Relaxed structures: P63/mmc Hf(10-10) on Fm-3m Cu(100)

4 cells of Hf(10-10) on 10 of Cu(100), with [0001] along [011]; the film is strained by +0.5% and −0.9% in the plane and +0.4% along its normal. The learned potential PET-MAD placed the film on the substrate, for up to three pairs of terminations. DFT then relaxed up to 6 Å on each side of the interface, with the rest of the substrate held and the rest of the film rigid, and the same atoms of each slab alone.

The interface (Cu70Hf40), relaxed in r2SCAN+rVV10:
110
Lattice="5.0479 0 0 0 12.6197 0 0 0 38.4" pbc="T T F"
Cu 0 2.523 7.103
Cu 2.524 2.523 7.103
Cu 0 5.047 7.103
Cu 2.524 5.047 7.103
Cu 0 7.571 7.103
Cu 2.524 7.571 7.103
Cu 0 10.095 7.103
Cu 2.524 10.095 7.103
Cu 0 12.618 7.103
Cu 2.524 12.618 7.103
Cu 1.261 1.261 8.821
Cu 3.785 1.261 8.821
Cu 1.261 3.784 8.821
Cu 3.785 3.784 8.821
Cu 1.261 6.308 8.821
Cu 3.785 6.308 8.821
Cu 1.261 8.832 8.821
Cu 3.785 8.832 8.821
Cu 1.261 11.356 8.821
Cu 3.785 11.356 8.821
Cu 0.001 0.001 10.598
Cu 2.525 0.001 10.598
Cu 0.001 2.525 10.598
Cu 2.525 2.525 10.598
Cu 0.001 5.049 10.598
Cu 2.525 5.049 10.598
Cu 0.001 7.573 10.598
Cu 2.525 7.573 10.598
Cu 0.001 10.097 10.598
Cu 2.525 10.097 10.598
Cu 1.262 1.262 12.352
Cu 3.786 1.262 12.352
Cu 1.262 3.786 12.352
Cu 3.786 3.786 12.352
Cu 1.262 6.31 12.352
Cu 3.786 6.31 12.352
Cu 1.262 8.834 12.352
Cu 3.786 8.834 12.352
Cu 1.262 11.358 12.352
Cu 3.786 11.358 12.352
Cu 2.541 0.018 14.094
Cu 5.031 0.018 14.094
Cu 2.532 2.548 14.133
Cu 5.039 2.548 14.133
Cu 2.532 7.547 14.134
Cu 5.04 7.547 14.134
Cu 2.541 10.076 14.095
Cu 5.031 10.076 14.094
Cu 2.526 5.048 14.159
Cu 5.045 5.048 14.159
Cu 1.262 11.357 15.743
Cu 1.262 1.27 15.828
Cu 1.262 8.826 15.833
Cu 3.786 1.268 15.902
Cu 1.262 3.781 15.943
Cu 1.261 6.314 15.945
Cu 3.786 8.826 15.904
Cu 3.787 11.357 15.854
Cu 3.785 3.786 15.971
Cu 3.785 6.308 15.972
Cu 0.074 10.16 17.591
Cu 2.45 10.159 17.589
Cu 0.076 12.559 17.587
Cu 2.45 12.557 17.586
Cu 0.04 2.422 17.721
Cu 2.483 2.421 17.721
Cu 0.038 7.671 17.724
Cu 2.483 7.67 17.724
Cu 0.026 5.045 17.77
Cu 2.496 5.044 17.77
Hf 3.785 0.437 19.686
Hf 3.785 3.513 19.731
Hf 3.785 6.561 19.731
Hf 3.784 9.632 19.686
Hf 1.26 11.346 20.231
Hf 1.261 1.852 20.323
Hf 1.26 8.221 20.324
Hf 1.261 5.035 20.38
Hf 3.784 1.888 22.318
Hf 3.784 5.035 22.348
Hf 3.784 8.181 22.319
Hf 3.784 11.344 22.258
Hf 1.26 0.289 23.143
Hf 1.26 9.781 23.143
Hf 1.26 3.45 23.171
Hf 1.26 6.621 23.171
Hf 3.785 0.302 25.023
Hf 3.785 3.457 25.023
Hf 3.785 6.612 25.023
Hf 3.785 9.767 25.023
Hf 1.26 1.881 25.968
Hf 1.26 5.036 25.968
Hf 1.26 8.191 25.968
Hf 1.26 11.345 25.968
Hf 3.78 1.88 27.778
Hf 3.78 5.035 27.778
Hf 3.78 8.19 27.778
Hf 3.78 11.345 27.778
Hf 1.261 0.302 28.747
Hf 1.261 3.457 28.747
Hf 1.261 6.612 28.747
Hf 1.261 9.767 28.747
Hf 3.785 0.298 30.516
Hf 3.785 3.453 30.516
Hf 3.785 6.607 30.516
Hf 3.785 9.762 30.516
Hf 1.261 1.876 31.419
Hf 1.261 5.031 31.419
Hf 1.261 8.186 31.419
Hf 1.261 11.341 31.419

The strained slab of P63/mmc Hf(10-10) alone (Hf40), relaxed in r2SCAN+rVV10:
40
Lattice="5.0479 0 0 0 12.6197 0 0 0 25.6" pbc="T T F"
Hf 3.78 0.288 6.899
Hf 3.78 3.443 6.899
Hf 3.779 6.598 6.899
Hf 3.778 9.752 6.899
Hf 1.257 1.865 7.788
Hf 1.257 5.021 7.788
Hf 1.257 8.175 7.788
Hf 1.257 11.33 7.788
Hf 3.78 1.865 9.559
Hf 3.78 5.02 9.559
Hf 3.781 8.175 9.559
Hf 3.78 11.329 9.559
Hf 1.256 0.288 10.518
Hf 1.256 3.443 10.518
Hf 1.256 6.598 10.518
Hf 1.256 9.752 10.518
Hf 3.782 0.287 12.333
Hf 3.782 3.442 12.333
Hf 3.782 6.597 12.333
Hf 3.782 9.752 12.333
Hf 1.257 1.865 13.278
Hf 1.257 5.02 13.278
Hf 1.257 8.175 13.278
Hf 1.257 11.33 13.278
Hf 3.777 1.864 15.088
Hf 3.777 5.019 15.088
Hf 3.777 8.174 15.088
Hf 3.777 11.329 15.088
Hf 1.258 0.287 16.057
Hf 1.258 3.442 16.057
Hf 1.258 6.597 16.057
Hf 1.258 9.752 16.057
Hf 3.782 0.282 17.826
Hf 3.782 3.437 17.826
Hf 3.782 6.592 17.826
Hf 3.782 9.747 17.826
Hf 1.258 1.861 18.728
Hf 1.258 5.016 18.728
Hf 1.258 8.171 18.728
Hf 1.258 11.326 18.728
